Relaxed structures from a DFT study of F on O's site in a stack of orthorhombic Hf0.5Zr0.5O2 between TiN(111) electrodes with 5.6 more O per nm²

They can include metastable forms and reference structures, such as a clean host or a free molecule. Learned potentials proposed many of the starting structures, and made any amorphous part.

A periodic cell (FHf36N60O161Ti80Zr36, net moment 0.6 μB), relaxed in HSE06:
374
Lattice="15.1531 0 0 0 10.5307 0 -0.4786 1.3889 25.1728" pbc="T T T"
Ti 10.655 2.462 0.029
Ti 7.681 7.706 0.05
Ti 10.747 7.769 0.031
Ti 12.234 10.429 0.024
Ti 7.661 2.43 0.071
Ti 1.695 2.494 0.085
Ti 3.205 5.068 0.067
Ti 9.192 5.065 0.051
Ti 12.291 5.186 0.066
Ti 1.673 7.774 0.086
Ti 3.173 10.326 0.051
Ti 9.225 10.349 0.072
N 1.651 0.735 1.129
N 4.693 0.767 1.121
N 10.732 0.756 1.142
N 13.751 0.854 1.088
N 0.169 3.438 1.098
N 6.168 3.415 1.119
N 12.226 3.445 1.05
N 1.651 6.002 1.119
N 4.688 6.047 1.136
N 7.734 6.002 1.15
N 10.751 5.995 1.095
N 0.117 8.696 1.089
N 6.178 8.683 1.114
N 12.264 8.701 1.096
N 7.725 0.735 1.159
N 9.166 3.345 1.179
N 3.166 3.395 1.199
N 13.756 6.078 1.165
N 9.198 8.617 1.151
N 3.142 8.659 1.189
Ti 13.804 4.31 2.249
Ti 6.234 1.618 2.328
Ti 9.233 1.644 2.296
Ti 0.141 1.662 2.304
Ti 3.157 1.672 2.264
Ti 12.252 1.718 2.259
Ti 1.676 4.323 2.319
Ti 7.652 4.323 2.313
Ti 10.702 4.303 2.271
Ti 0.115 6.921 2.299
Ti 6.241 6.888 2.309
Ti 9.237 6.912 2.288
Ti 3.193 6.962 2.285
Ti 12.258 6.982 2.276
Ti 4.649 9.46 2.348
Ti 1.684 9.591 2.331
Ti 7.666 9.593 2.315
Ti 10.724 9.585 2.273
Ti 13.781 9.589 2.256
Ti 4.673 4.203 2.372
N 1.643 2.549 3.533
N 10.739 2.533 3.53
N 13.761 2.56 3.518
N 0.137 5.177 3.535
N 12.255 5.187 3.518
N 1.636 7.809 3.528
N 7.699 7.781 3.546
N 10.744 7.795 3.526
N 13.762 7.823 3.527
N 0.135 10.442 3.529
N 3.163 10.431 3.55
N 9.197 10.419 3.546
N 12.268 10.46 3.509
N 4.678 2.527 3.563
N 7.694 2.518 3.554
N 6.168 5.146 3.562
N 3.164 5.167 3.552
N 9.191 5.159 3.553
N 4.68 7.791 3.565
N 6.168 10.41 3.553
Ti 4.651 0.805 4.738
Ti 4.651 6.069 4.739
Ti 7.67 0.73 4.825
Ti 1.624 0.801 4.786
Ti 10.733 0.771 4.786
Ti 13.792 0.781 4.77
Ti 0.085 3.429 4.782
Ti 3.144 3.388 4.845
Ti 6.217 3.387 4.835
Ti 9.247 3.408 4.774
Ti 12.259 3.428 4.769
Ti 7.664 5.99 4.831
Ti 10.731 6.023 4.786
Ti 13.789 6.043 4.787
Ti 1.626 6.065 4.785
Ti 0.087 8.695 4.786
Ti 3.142 8.65 4.843
Ti 6.219 8.657 4.81
Ti 9.239 8.66 4.761
Ti 12.259 8.69 4.772
N 3.152 1.676 5.911
N 9.215 1.669 5.948
N 12.242 1.71 5.93
N 10.737 4.333 5.892
N 13.739 4.325 5.947
N 3.151 6.941 5.917
N 9.211 6.919 5.948
N 12.239 6.97 5.938
N 10.738 9.604 5.875
N 13.735 9.597 5.939
N 6.154 1.603 5.99
N 0.137 1.691 5.954
N 1.619 4.334 5.958
N 4.661 4.3 5.976
N 7.729 4.256 5.991
N 6.149 6.865 5.991
N 0.135 6.959 5.955
N 7.73 9.531 5.96
N 1.622 9.603 5.96
N 4.658 9.562 5.964
Ti 1.696 2.571 7.019
Ti 10.719 2.635 7.004
Ti 13.766 2.579 7.038
Ti 12.2 5.207 6.997
Ti 3.138 5.253 7.032
Ti 1.688 7.836 7.016
Ti 7.675 7.795 7.023
Ti 10.709 7.919 6.991
Ti 13.763 7.855 7.044
Ti 9.241 10.431 7.029
Ti 3.143 10.522 7.027
Ti 12.197 10.48 7
Ti 4.642 2.514 7.088
Ti 7.679 2.495 7.053
Ti 6.164 5.068 7.115
Ti 0.107 5.212 7.051
Ti 9.236 5.165 7.063
Ti 4.649 7.78 7.09
Ti 6.162 10.328 7.099
Ti 0.101 10.469 7.054
O 10.735 0.878 8.221
O 10.737 6.164 8.227
O 1.61 0.877 8.309
O 3.155 3.511 8.267
O 12.282 3.52 8.313
O 1.606 6.146 8.314
O 9.212 8.646 8.287
O 3.158 8.772 8.259
O 12.273 8.818 8.282
O 7.508 0.622 8.444
O 6.279 3.211 8.429
O 6.29 8.5 8.432
O 4.544 0.649 8.505
O 13.966 0.746 8.52
O 9.301 3.307 8.451
O -0.073 3.381 8.522
O 4.545 5.931 8.502
O 7.518 5.869 8.464
O 13.95 6.002 8.533
O -0.075 8.644 8.53
Hf 0.463 1.748 9.797
Hf 13.439 4.359 9.825
Hf 0.479 7.029 9.804
Hf 8.085 9.533 9.817
Hf 13.403 9.633 9.85
Hf 5.856 1.577 9.868
Hf 8.11 4.223 9.893
Hf 5.86 6.828 9.854
Hf 10.649 1.842 10.024
Hf 3.305 4.553 10.048
Hf 10.68 7.055 10.031
Hf 3.316 9.818 10.039
O 1.851 3.14 10.653
O 9.293 5.712 10.704
O 1.876 8.409 10.659
O 12.052 10.989 10.67
O 9.266 11.069 10.652
O 7.247 2.613 10.843
O 4.62 3.126 10.795
O 6.636 5.195 10.833
O 12.05 5.665 10.754
O 7.235 7.924 10.834
O 12.17 8.261 10.793
O 4.638 8.404 10.791
O 12.044 3.143 10.881
O 1.909 5.867 10.872
O 9.613 8.571 10.872
O 6.7 10.526 10.914
O 1.906 11.127 10.87
O 14.524 3.145 11.145
O 14.581 5.786 11.132
O 14.569 11.041 11.133
O 4.44 0.661 11.241
O 4.436 5.939 11.233
O 14.582 8.439 11.193
O 9.526 3.258 11.263
Zr 3.088 2.104 12.107
Zr 3.111 7.374 12.111
Zr 13.044 1.817 12.176
Zr 0.926 4.528 12.193
Zr 10.819 4.63 12.204
Zr 13.146 7.158 12.214
Zr 0.919 9.799 12.197
Zr 8.467 7.325 12.337
Zr 10.518 9.943 12.332
Zr 8.401 1.618 12.359
Zr 5.535 4.348 12.402
Zr 5.484 9.626 12.443
O 10.469 6.739 12.49
O 6.865 3.116 13.43
O 11.848 3.128 13.402
O 12.424 5.604 13.395
O 2.148 5.837 13.442
O 7.202 5.753 13.392
O 6.88 8.352 13.447
O 11.942 8.412 13.437
O 12.29 10.938 13.43
O 1.675 3.054 13.453
O 1.686 8.325 13.457
O 7.034 11 13.484
O 2.121 11.102 13.452
O 4.328 2.671 13.69
O 4.361 7.939 13.69
O 14.221 2.415 13.876
O -0.173 5.057 13.923
O 14.259 7.699 13.906
O -0.225 10.345 13.893
O 9.902 4.973 14.071
O 4.761 5.246 14.053
O 4.701 10.525 14.094
O 9.121 2.391 14.167
O 10.037 10.209 14.434
F 9.011 7.529 14.511
Hf 11.016 6.772 14.633
Hf 0.738 1.548 14.73
Hf 5.85 1.646 14.743
Hf 10.896 1.554 14.681
Hf 13.276 4.136 14.668
Hf 3.07 4.236 14.658
Hf 8.14 4.21 14.723
Hf 0.761 6.815 14.731
Hf 5.931 6.864 14.693
Hf 3.052 9.493 14.682
Hf 13.225 9.475 14.687
Hf 8.154 9.555 14.711
O 11.896 2.981 15.929
O 12.26 5.606 15.876
O 11.881 8.227 15.924
O 1.804 2.941 15.962
O 6.801 3.025 16
O 2.121 5.57 15.983
O 7.181 5.638 15.966
O 1.804 8.197 15.978
O 6.812 8.289 15.981
O 2.1 10.835 15.991
O 7.183 10.94 15.977
O 12.284 10.885 15.98
O 4.161 3.7 16.403
O 14.282 3.661 16.447
O 14.282 8.945 16.447
O 4.15 8.976 16.433
O -0.253 1.044 16.498
O 4.806 1.118 16.516
O 9.137 3.751 16.55
O -0.254 6.306 16.483
O 4.816 6.384 16.481
O 9.935 6.37 16.509
O 9.931 1.165 16.622
O 9.101 9.034 16.628
Zr 13.212 1.927 17.233
Zr 10.849 4.59 17.182
Zr 13.232 7.225 17.208
Zr 5.803 9.858 17.241
Zr 10.826 9.871 17.199
Zr 3.144 1.964 17.289
Zr 8.209 1.978 17.27
Zr 0.746 4.571 17.269
Zr 5.784 4.608 17.255
Zr 3.17 7.221 17.28
Zr 8.239 7.231 17.255
Zr 0.734 9.841 17.3
O 12.227 5.847 18.44
O 11.844 3.21 18.48
O 7.161 5.888 18.526
O 11.853 8.481 18.466
O 7.169 11.141 18.534
O 1.777 3.267 18.571
O 6.81 3.266 18.572
O 2.107 5.893 18.57
O 1.788 8.533 18.585
O 6.793 8.52 18.57
O 12.222 11.12 18.551
O 2.1 11.172 18.585
O 14.261 2.55 18.966
O 4.154 2.599 19.035
O -0.286 5.196 18.994
O 4.735 5.215 18.982
O 9.842 5.157 18.96
O 9.17 7.792 19.045
O 4.159 7.856 19.032
O 14.258 7.853 18.95
O 4.754 10.476 18.989
O 9.161 2.533 19.066
O 9.859 10.41 19.054
O -0.276 10.451 19.052
Hf 13.164 4.283 19.713
Hf 10.891 6.904 19.723
Hf 0.718 1.676 19.819
Hf 5.834 1.671 19.765
Hf 10.854 1.658 19.766
Hf 3.101 4.316 19.839
Hf 8.211 4.303 19.807
Hf 0.715 6.933 19.773
Hf 5.836 6.932 19.765
Hf 8.182 9.543 19.796
Hf 13.164 9.533 19.761
Hf 3.144 9.577 19.826
O 11.841 3.009 21.05
O 12.187 5.637 20.972
O 11.811 8.284 21.026
O 7.11 5.614 21.088
O 7.122 10.887 21.091
O 1.721 3.002 21.165
O 6.774 3.01 21.181
O 2.075 5.66 21.185
O 6.797 8.249 21.192
O 1.694 8.28 21.191
O 2.125 10.899 21.181
O 12.21 10.961 21.153
O 14.208 3.659 21.381
O 4.734 6.304 21.41
O 9.728 6.294 21.353
O -0.347 6.371 21.422
O 4.751 11.58 21.422
O 9.212 3.672 21.505
O 9.191 8.928 21.52
O 14.155 8.99 21.451
O -0.3 11.572 21.542
O 9.759 11.576 21.451
O 4.13 3.671 21.558
O 4.137 8.909 21.559
Zr 8.202 1.963 22.243
Zr 10.811 9.855 22.222
Zr 3.162 1.967 22.255
Zr 13.265 2.077 22.322
Zr 10.84 4.716 22.313
Zr 8.209 7.149 22.271
Zr 3.162 7.172 22.287
Zr 0.6 9.821 22.263
Zr 0.447 4.739 22.377
Zr 5.699 4.717 22.395
Zr 5.698 9.97 22.396
Zr 13.233 7.268 22.488
O 11.703 6.307 23.351
O 14.057 5.524 23.617
O 11.856 3.223 23.737
O 11.882 8.851 23.672
O 4.213 5.721 23.841
O 7.004 5.853 23.75
O -0.235 8.404 23.827
O 4.21 10.965 23.843
O 7.119 11.041 23.785
O -0.282 3.063 23.855
O 5.721 3.217 23.894
O 9.604 5.287 23.862
O 5.713 8.493 23.907
O 1.218 10.868 23.946
O 13.318 11.226 23.907
O 8.64 2.832 24.025
O 2.728 2.941 24.003
O 1.436 5.642 23.953
O 2.719 8.237 23.991
O 8.697 8.153 24.001
O 10.213 10.883 23.991
Ti 13.364 4.008 25.061
Ti -0.384 6.637 25.109
Ti 5.691 6.65 25.133
Ti 13.297 9.15 25.079
Ti -0.335 11.874 25.14
Ti 5.706 11.9 25.123
Ti 4.166 4.002 25.15
Ti 4.151 9.269 25.152

A periodic cell (FHf36N60O161Ti80Zr36, net moment 0.1 μB), relaxed in HSE06:
374
Lattice="15.1531 0 0 0 10.5307 0 -0.4786 1.3889 25.1728" pbc="T T T"
Ti 10.665 2.468 0.028
Ti 4.664 2.61 -0.001
Ti 10.762 7.777 0.037
Ti 4.641 7.881 -0.001
Ti 12.253 10.439 0.02
Ti 7.676 2.427 0.082
Ti 1.72 2.51 0.084
Ti 3.218 5.074 0.084
Ti 9.209 5.073 0.06
Ti 12.312 5.193 0.064
Ti 7.701 7.708 0.059
Ti 1.698 7.791 0.091
Ti 3.193 10.324 0.064
Ti 9.228 10.35 0.081
N 12.246 3.449 1.048
N 1.673 0.742 1.129
N 4.707 0.769 1.134
N 10.741 0.757 1.144
N 13.762 0.851 1.087
N 6.186 3.419 1.13
N 0.189 3.451 1.099
N 1.665 6.012 1.121
N 10.768 6 1.097
N 4.707 6.053 1.15
N 0.132 8.7 1.088
N 6.198 8.684 1.126
N 12.283 8.703 1.097
N 7.743 0.734 1.176
N 9.181 3.348 1.183
N 3.183 3.396 1.208
N 7.749 6.004 1.16
N 13.775 6.085 1.182
N 9.214 8.617 1.161
N 3.16 8.657 1.204
Ti 6.253 1.615 2.335
Ti 9.24 1.649 2.307
Ti 0.148 1.672 2.286
Ti 3.175 1.682 2.282
Ti 12.268 1.725 2.255
Ti 1.694 4.322 2.32
Ti 7.673 4.324 2.32
Ti 10.722 4.301 2.271
Ti 13.82 4.316 2.256
Ti 0.144 6.93 2.312
Ti 6.258 6.89 2.326
Ti 9.251 6.913 2.296
Ti 3.217 6.966 2.3
Ti 12.276 6.979 2.282
Ti 4.665 9.472 2.346
Ti 1.707 9.588 2.333
Ti 7.693 9.591 2.335
Ti 10.745 9.577 2.269
Ti 13.797 9.595 2.252
Ti 4.688 4.212 2.371
N 10.755 2.53 3.532
N 1.665 2.551 3.534
N 13.78 2.567 3.509
N 0.152 5.181 3.533
N 12.268 5.188 3.521
N 1.658 7.812 3.531
N 10.762 7.795 3.533
N 13.784 7.829 3.523
N 0.152 10.447 3.522
N 12.281 10.461 3.508
N 4.701 2.527 3.571
N 7.715 2.512 3.569
N 6.192 5.143 3.574
N 3.184 5.17 3.558
N 9.212 5.159 3.561
N 4.703 7.796 3.579
N 7.721 7.779 3.566
N 3.183 10.434 3.556
N 6.193 10.405 3.57
N 9.215 10.414 3.558
Ti 1.623 0.79 4.794
Ti 4.671 0.786 4.775
Ti 10.751 0.762 4.77
Ti 13.795 0.787 4.762
Ti 0.126 3.424 4.781
Ti 3.179 3.389 4.838
Ti 6.239 3.376 4.846
Ti 9.264 3.409 4.786
Ti 12.287 3.42 4.767
Ti 4.673 6.046 4.77
Ti 7.689 5.992 4.85
Ti 10.747 6.022 4.784
Ti 13.795 6.047 4.792
Ti 1.627 6.054 4.801
Ti 6.232 8.638 4.843
Ti 0.116 8.696 4.781
Ti 3.17 8.654 4.84
Ti 9.266 8.661 4.786
Ti 12.291 8.684 4.774
Ti 7.689 0.723 4.857
N 0.145 1.695 5.947
N 3.163 1.685 5.919
N 12.261 1.71 5.914
N 1.659 4.334 5.943
N 10.759 4.334 5.892
N 3.172 6.951 5.926
N 12.262 6.974 5.933
N 1.663 9.604 5.947
N 10.763 9.597 5.884
N 13.774 9.594 5.937
N 6.174 1.609 6.015
N 9.242 1.644 5.958
N 4.689 4.283 5.98
N 7.754 4.255 6.013
N 13.767 4.324 5.95
N 6.179 6.868 6.007
N 9.245 6.908 5.966
N 0.154 6.966 5.95
N 7.754 9.521 6.008
N 4.687 9.559 5.971
Ti 1.702 2.586 7.003
Ti 10.752 2.622 6.981
Ti 13.786 2.577 7.034
Ti 0.14 5.212 7.046
Ti 3.166 5.242 7.016
Ti 12.214 5.217 6.995
Ti 1.701 7.851 7.014
Ti 10.756 7.893 7
Ti 13.799 7.852 7.035
Ti 0.144 10.474 7.041
Ti 3.181 10.518 7.026
Ti 12.226 10.487 6.966
Ti 4.66 2.512 7.113
Ti 7.715 2.483 7.064
Ti 6.184 5.085 7.101
Ti 9.271 5.157 7.092
Ti 4.678 7.799 7.097
Ti 7.718 7.758 7.063
Ti 6.183 10.347 7.104
Ti 9.284 10.419 7.084
O 10.789 0.874 8.203
O 1.621 0.881 8.31
O 3.171 3.497 8.269
O 12.283 3.49 8.328
O 1.624 6.136 8.318
O 10.761 6.154 8.26
O 3.172 8.767 8.273
O 12.315 8.806 8.277
O 4.555 0.637 8.544
O 7.483 0.618 8.513
O 13.987 0.774 8.527
O 6.379 3.223 8.54
O 9.349 3.275 8.489
O -0.065 3.405 8.533
O 4.539 5.893 8.512
O 7.471 5.852 8.529
O 13.984 6.038 8.535
O 6.356 8.503 8.503
O 9.361 8.526 8.484
O -0.054 8.673 8.536
Hf 0.475 1.755 9.779
Hf 13.459 4.395 9.787
Hf 5.86 6.789 9.842
Hf 0.476 7.025 9.781
Hf 8.047 9.478 9.817
Hf 13.434 9.666 9.784
Hf 5.899 1.537 9.901
Hf 10.664 1.945 9.935
Hf 8.026 4.137 9.867
Hf 3.301 4.553 10.024
Hf 10.602 7.171 10.018
Hf 3.326 9.816 10.03
O 9.347 11.062 10.523
O 9.257 5.702 10.649
O 1.848 3.15 10.655
O 12.063 5.764 10.662
O 1.854 8.416 10.667
O 12.097 11.088 10.656
O 4.615 3.118 10.786
O 4.633 8.39 10.791
O 12.021 8.46 10.809
O 1.924 0.602 10.865
O 12.05 3.229 10.884
O 1.912 5.87 10.87
O 7.204 7.853 10.877
O 7.206 2.602 10.98
O 6.774 5.279 11.017
O 6.778 10.504 10.998
O 14.522 3.161 11.14
O 14.577 5.798 11.14
O 14.507 8.43 11.139
O 14.591 11.053 11.134
O 9.513 3.252 11.206
O 4.457 5.905 11.217
O 9.411 8.575 11.172
O 4.472 0.64 11.258
Zr 3.081 2.096 12.094
Zr 10.844 4.637 12.109
Zr 13.065 7.196 12.147
Zr 3.105 7.365 12.098
Zr 10.736 10.032 12.074
Zr 13.062 1.878 12.159
Zr 0.911 4.535 12.178
Zr 8.345 6.894 12.227
Zr 0.916 9.801 12.177
Zr 8.519 1.51 12.336
O 10.512 6.739 12.31
Zr 5.483 4.301 12.425
Zr 5.479 9.609 12.461
O 1.652 3.044 13.436
O 11.841 3.162 13.396
O 12.398 5.627 13.362
O 2.121 5.837 13.434
O 1.674 8.318 13.446
O 6.946 8.374 13.428
O 11.883 8.449 13.413
O 12.277 10.961 13.412
O 2.104 11.09 13.441
O 6.785 3.153 13.547
O 7.15 5.764 13.486
O 7.036 11.007 13.503
O 4.293 2.643 13.697
O 4.371 7.931 13.679
O 14.216 7.69 13.849
O 14.205 2.418 13.873
O -0.193 5.047 13.914
O 9.743 5.094 13.855
O -0.244 10.335 13.874
O 9.7 10.401 13.93
O 9.181 2.5 14.049
O 4.714 5.242 14.051
F 9.155 7.756 14.134
O 4.693 10.505 14.104
Hf 10.876 1.563 14.624
Hf 10.988 6.773 14.565
Hf 0.72 1.539 14.715
Hf 13.263 4.149 14.663
Hf 3.035 4.227 14.65
Hf 8.122 4.189 14.745
Hf 0.724 6.815 14.705
Hf 5.868 6.864 14.742
Hf 3.026 9.489 14.674
Hf 13.217 9.463 14.669
Hf 5.819 1.646 14.762
Hf 8.046 9.574 14.785
O 12.191 5.576 15.842
O 11.872 2.94 15.909
O 11.867 8.187 15.895
O 12.184 10.829 15.941
O 1.768 2.932 15.959
O 2.082 5.563 15.975
O 7.121 5.587 16.003
O 1.774 8.187 15.972
O 6.816 8.236 16.005
O 2.062 10.822 15.982
O 7.1 10.88 16.031
O 6.812 2.957 16.065
O 9.822 6.336 16.321
O 9.818 1.071 16.447
O 4.148 3.689 16.381
O 14.245 3.661 16.442
O -0.304 6.293 16.441
O 14.263 8.937 16.414
O 4.133 8.957 16.407
O -0.312 1.024 16.457
O 4.752 1.105 16.526
O 9.167 3.7 16.493
O 4.77 6.372 16.479
O 9.159 8.98 16.469
Zr 13.189 1.922 17.222
Zr 10.826 4.592 17.167
Zr 13.215 7.222 17.196
Zr 10.802 9.85 17.227
Zr 3.113 1.969 17.294
Zr 8.206 1.951 17.306
Zr 0.716 4.57 17.263
Zr 5.748 4.583 17.29
Zr 3.128 7.213 17.282
Zr 8.233 7.191 17.271
Zr 0.706 9.835 17.299
Zr 5.719 9.85 17.305
O 12.181 5.867 18.41
O 11.822 3.23 18.464
O 7.122 5.917 18.545
O 11.849 8.494 18.461
O 12.177 11.134 18.534
O 1.754 3.28 18.57
O 6.81 3.296 18.615
O 2.069 5.902 18.567
O 1.769 8.54 18.586
O 6.794 8.544 18.587
O 2.064 11.18 18.579
O 7.124 11.169 18.566
O 14.243 2.55 18.933
O 9.763 5.22 18.855
O 14.25 7.866 18.919
O 4.147 2.618 19.013
O 9.187 2.569 19.025
O -0.328 5.213 18.964
O 4.695 5.23 18.98
O 9.202 7.843 18.97
O 4.159 7.88 18.998
O -0.315 10.465 19.024
O 4.709 10.493 19.009
O 9.782 10.457 18.971
Hf 13.147 4.283 19.708
Hf 10.882 6.909 19.735
Hf 0.692 1.683 19.819
Hf 5.808 1.697 19.8
Hf 10.842 1.667 19.785
Hf 8.208 4.326 19.834
Hf 0.683 6.936 19.782
Hf 5.806 6.945 19.787
Hf 13.152 9.535 19.769
Hf 8.155 9.555 19.825
Hf 3.076 4.319 19.852
Hf 3.112 9.569 19.852
O 12.124 5.598 20.93
O 11.849 2.985 21.043
O 11.809 8.273 21.022
O 7.07 5.595 21.099
O 7.083 10.87 21.11
O 12.183 10.944 21.143
O 1.715 2.992 21.156
O 6.776 2.993 21.206
O 2.041 5.655 21.175
O 6.801 8.226 21.197
O 1.681 8.275 21.195
O 2.101 10.893 21.177
O 14.215 3.653 21.35
O 9.669 6.248 21.294
O 4.692 6.299 21.407
O -0.388 6.366 21.407
O 14.161 8.987 21.43
O 9.713 11.532 21.41
O 4.718 11.583 21.431
O 9.23 3.636 21.478
O 9.203 8.891 21.489
O -0.319 11.567 21.528
O 4.12 3.663 21.551
O 4.127 8.895 21.557
Zr 10.8 9.842 22.231
Zr 8.188 1.942 22.264
Zr 3.135 1.967 22.267
Zr 13.272 2.09 22.338
Zr 10.83 4.709 22.327
Zr 3.127 7.148 22.312
Zr 8.197 7.124 22.29
Zr 0.59 9.825 22.276
Zr 5.671 4.722 22.427
Zr 0.422 4.75 22.39
Zr 5.662 9.974 22.433
Zr 13.248 7.306 22.552
O 11.692 6.313 23.335
O 14.063 5.534 23.62
O 11.858 3.228 23.723
O 6.999 5.867 23.746
O 11.903 8.865 23.66
O -0.283 3.071 23.835
O 9.575 5.294 23.832
O 4.223 5.714 23.846
O -0.23 8.412 23.815
O 7.134 11.048 23.786
O 5.731 3.214 23.901
O 1.466 5.669 23.923
O 5.722 8.492 23.917
O 1.238 10.884 23.934
O 4.225 10.954 23.854
O 13.336 11.226 23.896
O 8.654 2.831 24.022
O 2.744 2.947 24.008
O 2.733 8.246 23.998
O 8.709 8.158 23.991
O 10.217 10.889 23.978
Ti 13.378 4.01 25.078
Ti -0.387 6.645 25.124
Ti 5.705 6.656 25.147
Ti 13.302 9.147 25.094
Ti -0.322 11.879 25.141
Ti 5.731 11.906 25.141
